Relaxed structures: R-3m RbDyO2(10-11) on I-42d AgInS2(110)

2 cells of RbDyO2(10-11) on 1 of AgInS2(110), with [1-210] along [1-11]; the film is strained by +3.7% and −0.9% in the plane and −0.5% along its normal. The learned potential PET-MAD placed the film on the substrate, for up to three pairs of terminations. DFT then relaxed up to 6 Å on each side of the interface, with the rest of the substrate held and the rest of the film rigid, and the same atoms of each slab alone.

The interface (11 Ag, 14 Dy, 11 In, 28 O, 14 Rb and 22 S atoms), relaxed in r2SCAN+rVV10:
100
Lattice="6.9847 0 0 -2.0399 6.6801 0 0 0 57.6" pbc="T T F"
S 2.33 0.765 6.615
S 4.901 4.124 7.129
In -1.606 6.461 7.626
Ag 2.694 2.942 7.665
Ag 3.2 0.148 8.891
S 5.764 0.765 9.141
In 5.97 3.222 9.147
S 1.252 4.226 9.256
S 2.403 0.873 11.238
In 2.472 3.355 11.225
S 4.822 4.103 11.177
Ag -2.015 6.637 11.244
In 3.492 0 13.301
S 5.831 0.801 13.344
Ag -1.02 3.34 13.301
S 1.37 4.209 13.259
S 2.339 0.801 15.337
In 0 0 15.379
Ag 2.472 3.34 15.379
S 4.862 4.209 15.422
S 5.882 0.869 17.414
Ag 3.492 0 17.457
In -1.02 3.34 17.457
S 1.319 4.141 17.499
Ag 0 0 19.535
In 2.472 3.34 19.535
S 4.811 4.141 19.492
S 2.39 0.869 19.577
In 3.492 0 21.612
Ag -1.02 3.34 21.612
S 1.37 4.209 21.57
S 5.831 0.801 21.655
S 4.74 4.17 23.624
S 2.342 0.717 23.712
In 4.933 6.625 23.655
Ag 2.32 3.278 23.783
In 5.894 3.327 25.629
S 5.803 0.838 25.666
S 1.242 4.103 25.926
Ag 3.365 0.037 26.034
Ag -1.352 6.496 27.051
S 4.707 4.206 27.567
In 2.424 3.267 27.974
S 2.496 0.814 28.344
Rb 5.681 1.441 29.085
O 2.279 4.049 29.847
O -1.107 3.732 30.458
Dy 0.53 5.077 30.899
Dy 4.146 4.947 30.972
O 2.383 6.336 31.643
O -1.232 6.352 31.626
Rb 2.519 1.87 31.768
Rb 6.047 1.913 32.379
O 4.068 4.241 33
O 0.616 4.322 32.955
Dy -1.147 5.583 33.814
Dy 2.334 5.582 33.782
O 2.61 0.179 34.573
O 6.131 0.158 34.598
Rb 0.749 2.462 35.248
Rb 4.241 2.462 35.248
O -1.14 4.735 35.923
O 2.353 4.735 35.923
Dy 0.591 6.034 36.724
Dy 4.084 6.034 36.724
O 0.87 0.654 37.526
O 4.362 0.654 37.526
Rb 2.475 2.929 38.2
Rb 5.967 2.929 38.2
O 0.586 5.202 38.875
O 4.078 5.202 38.875
Dy -1.175 6.502 39.676
Dy 2.317 6.502 39.676
O 2.595 1.121 40.478
O 6.088 1.121 40.478
Rb 0.708 3.397 41.152
Rb 4.2 3.397 41.152
O -1.181 5.669 41.827
O 2.312 5.669 41.827
Dy 2.59 0.289 42.628
Dy 6.082 0.289 42.628
O 0.829 1.588 43.43
O 4.321 1.588 43.43
Rb -1.059 3.864 44.104
Rb 2.434 3.864 44.104
O 0.556 6.155 44.764
O 4.047 6.156 44.759
Dy 0.834 0.742 45.561
Dy 4.342 0.735 45.564
O 2.591 2.049 46.354
O 6.073 2.081 46.388
Rb 0.634 4.421 47.349
Rb 4.144 4.428 47.311
O 2.336 6.627 47.706
O -1.21 6.65 47.688
Dy 2.585 1.276 48.384
Dy 6.08 1.383 48.458
O 0.91 2.393 49.302
O 4.28 2.375 49.313
Rb 2.596 3.643 50.976

The strained slab of R-3m RbDyO2(10-11) alone (14 Dy, 28 O and 14 Rb atoms), relaxed in r2SCAN+rVV10:
56
Lattice="6.9847 0 0 -2.0399 6.6801 0 0 0 35.84" pbc="T T F"
Rb 0.591 2.432 6.9
O -1.089 3.912 8.325
O 2.262 3.895 8.343
Dy 4.084 4.912 9.155
Dy 0.595 5.041 9.232
O 2.356 6.34 9.907
O -1.207 6.37 9.876
Rb 2.549 1.884 10.308
Rb 6.011 1.873 10.322
O 4.093 4.234 11.213
O 0.587 4.27 11.247
Dy -1.167 5.584 12.037
Dy 2.343 5.576 12.039
O 2.618 0.164 12.816
O 6.112 0.164 12.826
Rb 0.743 2.455 13.486
Rb 4.236 2.455 13.486
O -1.146 4.728 14.161
O 2.347 4.728 14.161
Dy 0.585 6.028 14.962
Dy 4.078 6.028 14.962
O 0.864 0.647 15.765
O 4.356 0.647 15.765
Rb 2.469 2.922 16.438
Rb 5.961 2.922 16.438
O 0.58 5.195 17.113
O 4.072 5.195 17.113
Dy -1.181 6.495 17.914
Dy 2.311 6.495 17.914
O 2.589 1.114 18.717
O 6.082 1.114 18.717
Rb 0.702 3.39 19.39
Rb 4.194 3.39 19.39
O -1.187 5.662 20.065
O 2.306 5.662 20.065
Dy 2.584 0.282 20.866
Dy 6.076 0.282 20.866
O 0.823 1.582 21.669
O 4.315 1.582 21.669
Rb -1.065 3.857 22.342
Rb 2.428 3.857 22.342
O 0.55 6.148 23.002
O 4.042 6.149 22.997
Dy 0.828 0.735 23.799
Dy 4.336 0.729 23.802
O 2.585 2.042 24.592
O 6.067 2.074 24.626
Rb 4.139 4.422 25.549
Rb 0.628 4.414 25.588
O -1.215 6.644 25.927
O 2.33 6.62 25.944
Dy 2.579 1.269 26.622
Dy 6.074 1.376 26.696
O 0.904 2.386 27.54
O 4.274 2.368 27.551
Rb 2.59 3.636 29.214
